Relaxed structures: PtSeTe on SnSe2

In the stack, the two sheets are strained by up to about 3% to share a cell.

The stack (Pt7Se21Sn7Te7), relaxed in r2SCAN+rVV10:
42
Lattice="10.1227 0 0 5.0614 8.7665 0 0 0 23.5132" pbc="T T F"
Se 4.339 0.834 7.003
Se 10.843 2.089 6.999
Se 7.231 3.342 7.003
Se 3.613 4.59 7.001
Se 10.124 5.844 6.998
Se 6.509 7.097 6.999
Se 13.015 8.347 7.001
Sn 0 0.002 8.57
Sn 6.508 1.254 8.579
Sn 2.893 2.506 8.577
Sn 9.403 3.759 8.576
Sn 5.783 5.008 8.576
Sn 12.288 6.261 8.575
Sn 8.679 7.51 8.575
Se 2.164 0.425 10.153
Se 8.669 1.665 10.16
Se 5.063 2.922 10.167
Se 11.565 4.173 10.166
Se 7.96 5.434 10.161
Se 4.344 6.672 10.152
Se 10.848 7.931 10.165
Te 6.095 1.004 13.774
Te 9.717 2.263 13.782
Te 3.2 3.511 13.775
Te 6.814 4.76 13.779
Te 10.432 6.012 13.774
Te 14.042 7.272 13.789
Te 7.544 8.511 13.789
Pt 0.31 0.171 15.207
Pt 3.926 1.423 15.202
Pt 7.54 2.674 15.201
Pt 11.157 3.929 15.205
Pt 4.648 5.179 15.204
Pt 8.264 6.429 15.206
Pt 11.877 7.685 15.205
Se 8.263 0.587 16.517
Se 1.758 1.841 16.518
Se 5.371 3.092 16.516
Se 8.988 4.342 16.519
Se 12.602 5.599 16.519
Se 6.094 6.848 16.517
Se 9.707 8.101 16.518
